Relaxed structures: Pnma GeSe(100) on P42/mnm SnO2(101)

5 cells of GeSe(100) on 3 of SnO2(101), with [011] along [10-1]; the film is strained by −1.9% and −3.7% in the plane and +1.1% along its normal. The learned potential PET-MAD placed the film on the substrate, for up to three pairs of terminations. DFT then relaxed up to 6 Å on each side of the interface, with the rest of the substrate held and the rest of the film rigid, and the same atoms of each slab alone.

The interface (50 Ge, 84 O, 50 Se and 42 Sn atoms), relaxed in r2SCAN+rVV10:
226
Lattice="0 5.7317 0 -14.2559 0 0 0 0 60.48" pbc="T T F"
O -13.379 0.989 7.746
O -8.627 0.989 7.746
O -3.876 0.989 7.746
O -12.761 3.851 7.745
O -8.009 3.851 7.745
O -3.257 3.851 7.745
Sn -12.061 2.227 8.618
Sn -7.309 2.227 8.618
Sn -2.557 2.227 8.618
Sn -14.074 5.092 8.619
Sn -9.322 5.092 8.619
Sn -4.57 5.092 8.619
O -10.97 0.513 9.316
O -6.218 0.513 9.316
O -1.466 0.513 9.316
O -10.415 3.379 9.319
O -5.663 3.379 9.319
O -0.911 3.379 9.319
O -12.801 2.027 10.499
O -8.049 2.027 10.499
O -3.297 2.027 10.499
O -13.335 4.892 10.501
O -8.584 4.892 10.501
O -3.832 4.892 10.501
Sn -11.848 0.357 11.225
Sn -7.097 0.357 11.225
Sn -2.345 0.357 11.225
Sn -9.536 3.222 11.226
Sn -4.784 3.222 11.226
Sn -0.032 3.222 11.226
O -10.431 1.568 12.046
O -5.679 1.568 12.046
O -0.927 1.568 12.046
O -10.956 4.433 12.044
O -6.204 4.433 12.044
O -1.452 4.433 12.044
O -12.803 0.232 13.074
O -8.052 0.232 13.074
O -3.299 0.232 13.074
O -13.332 3.098 13.074
O -8.58 3.098 13.074
O -3.828 3.098 13.074
Sn -9.504 1.436 13.886
Sn -4.752 1.436 13.886
Sn 0 1.436 13.886
Sn -11.88 4.302 13.886
Sn -7.128 4.302 13.886
Sn -2.376 4.302 13.886
O -10.956 2.64 14.698
O -6.204 2.64 14.698
O -1.452 2.64 14.698
O -10.427 5.506 14.698
O -5.676 5.506 14.698
O -0.923 5.506 14.698
O -13.332 1.306 15.731
O -8.58 1.306 15.731
O -3.828 1.306 15.731
O -12.803 4.172 15.731
O -8.052 4.172 15.731
O -3.299 4.172 15.731
Sn -11.88 2.51 16.543
Sn -7.128 2.51 16.543
Sn -2.376 2.51 16.543
Sn -9.504 5.376 16.543
Sn -4.752 5.376 16.543
Sn 0 5.376 16.543
O -10.956 0.848 17.355
O -6.204 0.848 17.355
O -1.452 0.848 17.355
O -10.427 3.714 17.355
O -5.676 3.714 17.355
O -0.923 3.714 17.355
O -12.803 2.38 18.388
O -8.052 2.38 18.388
O -3.299 2.38 18.388
O -13.332 5.246 18.388
O -8.58 5.246 18.388
O -3.828 5.246 18.388
Sn -11.88 0.718 19.2
Sn -7.128 0.718 19.2
Sn -2.376 0.718 19.2
Sn -9.504 3.584 19.2
Sn -4.752 3.584 19.2
Sn 0 3.584 19.2
O -10.427 1.922 20.012
O -5.676 1.922 20.012
O -0.923 1.922 20.012
O -10.956 4.788 20.012
O -6.204 4.788 20.012
O -1.452 4.788 20.012
O -12.801 0.608 21.05
O -8.044 0.574 21.057
O -3.294 0.596 21.064
O -8.586 3.438 21.05
O -13.358 3.472 21.057
O -3.858 3.464 21.072
Sn -9.498 1.759 21.85
Sn -7.135 4.631 21.84
Sn -2.39 4.642 21.848
Sn -11.881 4.67 21.827
Sn -4.747 1.794 21.878
Sn -0.007 1.804 21.852
O -5.643 0.088 22.618
O -0.931 0.126 22.611
O -10.986 2.964 22.57
O -10.458 0.133 22.694
O -6.231 2.974 22.69
O -1.498 2.964 22.66
O -12.769 4.523 23.678
O -8.064 4.55 23.706
O -13.354 1.623 23.761
O -8.684 1.672 23.755
O -3.846 1.662 23.809
O -3.252 4.547 23.771
Sn -11.813 2.823 24.4
Sn -0.072 5.607 24.419
Sn -7.193 2.873 24.522
Sn -4.809 5.659 24.456
Sn -2.277 2.866 24.586
Sn -9.614 5.652 24.569
O -6.308 1.131 25.179
O -0.716 3.969 25.243
O -1.44 1.103 25.344
O -10.525 4.038 25.303
O -11.018 1.252 25.449
O -5.676 4.046 25.353
Ge -7.392 0.417 26.586
Se -8.161 2.692 27.076
Se -2.863 3.2 27.161
Ge -1.757 0.917 27.261
Ge -10.756 1.867 27.341
Ge -5.377 3.404 27.394
Se -5.146 0.173 27.733
Se -13.559 1.975 27.709
Ge -13.197 5.153 27.663
Se -10.74 5.169 28.089
Se -13.738 4.715 30.148
Se -5.261 3.179 30.209
Se -8.006 5.655 30.186
Se -2.445 1.091 30.274
Ge -13.301 2.21 30.292
Ge -4.927 0.74 30.419
Se -10.822 2.35 30.372
Ge -10.485 5.611 30.593
Ge -7.62 3.396 31.002
Ge -1.879 4.604 31.006
Ge -7.018 1.121 33.233
Ge -1.316 2.268 33.233
Ge -9.869 3.414 33.233
Ge -4.167 4.56 33.233
Ge -12.72 5.707 33.233
Se -9.526 0.93 33.495
Se -3.824 2.077 33.495
Se -12.377 3.223 33.495
Se -6.675 4.369 33.495
Se -0.972 5.516 33.495
Se -12.378 0.354 35.761
Se -6.675 1.501 35.761
Se -0.973 2.647 35.761
Se -9.527 3.793 35.761
Se -3.824 4.94 35.761
Ge -9.871 0.544 36.023
Ge -4.168 1.691 36.023
Ge -12.722 2.837 36.023
Ge -7.019 3.983 36.023
Ge -1.317 5.13 36.023
Ge -7.803 0.148 38.751
Ge -2.101 1.295 38.751
Ge -10.655 2.441 38.751
Ge -4.952 3.587 38.751
Ge -13.506 4.734 38.751
Se -5.296 0.341 39.01
Se -13.85 1.487 39.01
Se -8.148 2.633 39.01
Se -2.445 3.78 39.01
Se -10.999 4.926 39.01
Se -2.436 0.908 41.277
Se -10.989 2.054 41.277
Se -5.287 3.201 41.277
Se -13.841 4.347 41.277
Se -8.138 5.494 41.277
Ge -4.944 0.716 41.537
Ge -13.498 1.863 41.537
Ge -7.795 3.009 41.537
Ge -2.093 4.155 41.537
Ge -10.646 5.302 41.537
Ge -7.018 1.121 44.263
Ge -1.316 2.268 44.263
Ge -9.869 3.414 44.263
Ge -4.167 4.56 44.263
Ge -12.72 5.707 44.263
Se -9.526 0.93 44.526
Se -3.824 2.077 44.526
Se -12.377 3.223 44.526
Se -6.675 4.369 44.526
Se -0.972 5.516 44.526
Se -12.378 0.354 46.791
Se -6.675 1.501 46.791
Se -0.973 2.647 46.791
Se -9.527 3.793 46.791
Se -3.824 4.94 46.791
Ge -9.871 0.544 47.053
Ge -4.168 1.691 47.053
Ge -12.722 2.837 47.053
Ge -7.019 3.983 47.053
Ge -1.317 5.13 47.053
Ge -7.805 0.181 49.934
Ge -2.103 1.328 49.934
Ge -10.656 2.474 49.934
Ge -4.954 3.62 49.934
Ge -13.507 4.767 49.934
Se -5.286 0.381 50.134
Se -13.839 1.527 50.134
Se -8.137 2.673 50.134
Se -2.434 3.82 50.134
Se -10.988 4.966 50.134
Se -2.44 0.945 52.438
Se -10.993 2.091 52.438
Se -5.291 3.237 52.438
Se -13.844 4.383 52.438
Se -8.142 5.53 52.438
Ge -4.959 0.744 52.638
Ge -13.512 1.89 52.638
Ge -7.81 3.036 52.638
Ge -2.108 4.183 52.638
Ge -10.661 5.329 52.638

The strained slab of Pnma GeSe(100) alone (50 Ge and 50 Se atoms), relaxed in r2SCAN+rVV10:
100
Lattice="0 5.7317 0 -14.2559 0 0 0 0 38.4" pbc="T T F"
Ge -13.619 4.693 6.75
Ge -7.915 0.108 6.752
Ge -2.214 1.254 6.751
Ge -10.767 2.401 6.752
Ge -5.064 3.546 6.752
Se -5.403 0.304 6.934
Se -13.957 1.452 6.933
Se -8.255 2.598 6.936
Se -2.551 3.743 6.935
Se -11.106 4.891 6.934
Se -2.549 0.886 9.248
Se -11.102 2.03 9.248
Se -5.4 3.178 9.248
Se -13.953 4.324 9.246
Se -8.251 5.47 9.248
Ge -5.064 0.689 9.448
Ge -13.617 1.834 9.447
Ge -7.915 2.981 9.45
Ge -2.212 4.128 9.448
Ge -10.766 5.272 9.448
Ge -7.117 1.046 12.289
Ge -1.415 2.193 12.289
Ge -9.968 3.339 12.289
Ge -4.266 4.486 12.289
Ge -12.82 5.632 12.289
Se -9.625 0.856 12.552
Se -3.923 2.002 12.552
Se -12.476 3.148 12.552
Se -6.774 4.295 12.552
Se -1.072 5.441 12.552
Se -12.477 0.28 14.817
Se -6.774 1.426 14.817
Se -1.072 2.572 14.817
Se -9.626 3.719 14.817
Se -3.923 4.865 14.817
Ge -9.97 0.47 15.08
Ge -4.268 1.616 15.08
Ge -12.821 2.762 15.08
Ge -7.119 3.909 15.08
Ge -1.416 5.055 15.08
Ge -7.903 0.073 17.808
Ge -2.2 1.22 17.808
Ge -10.754 2.366 17.808
Ge -5.051 3.513 17.808
Ge -13.605 4.659 17.808
Se -5.396 0.266 18.067
Se -13.949 1.412 18.067
Se -8.247 2.559 18.067
Se -2.545 3.705 18.067
Se -11.098 4.851 18.067
Se -2.535 0.833 20.333
Se -11.089 1.98 20.333
Se -5.386 3.126 20.333
Se -13.94 4.272 20.333
Se -8.237 5.419 20.333
Ge -5.043 0.642 20.593
Ge -13.597 1.788 20.593
Ge -7.894 2.934 20.593
Ge -2.192 4.081 20.593
Ge -10.746 5.227 20.593
Ge -7.117 1.046 23.32
Ge -1.415 2.193 23.32
Ge -9.968 3.339 23.32
Ge -4.266 4.486 23.32
Ge -12.82 5.632 23.32
Se -9.625 0.856 23.582
Se -3.923 2.002 23.582
Se -12.476 3.148 23.582
Se -6.774 4.295 23.582
Se -1.072 5.441 23.582
Se -12.477 0.28 25.847
Se -6.774 1.426 25.847
Se -1.072 2.572 25.847
Se -9.626 3.719 25.847
Se -3.923 4.865 25.847
Ge -9.97 0.47 26.11
Ge -4.268 1.616 26.11
Ge -12.821 2.762 26.11
Ge -7.119 3.909 26.11
Ge -1.416 5.055 26.11
Ge -7.904 0.107 28.991
Ge -2.202 1.253 28.991
Ge -10.755 2.399 28.991
Ge -5.053 3.546 28.991
Ge -13.607 4.692 28.991
Se -5.385 0.306 29.191
Se -13.938 1.452 29.191
Se -8.236 2.599 29.191
Se -2.534 3.745 29.191
Se -11.087 4.891 29.191
Se -2.539 0.87 31.495
Se -11.092 2.016 31.495
Se -5.39 3.163 31.495
Se -13.943 4.309 31.495
Se -8.241 5.455 31.495
Ge -5.058 0.669 31.694
Ge -13.612 1.815 31.694
Ge -7.909 2.962 31.694
Ge -2.207 4.108 31.694
Ge -10.76 5.254 31.694
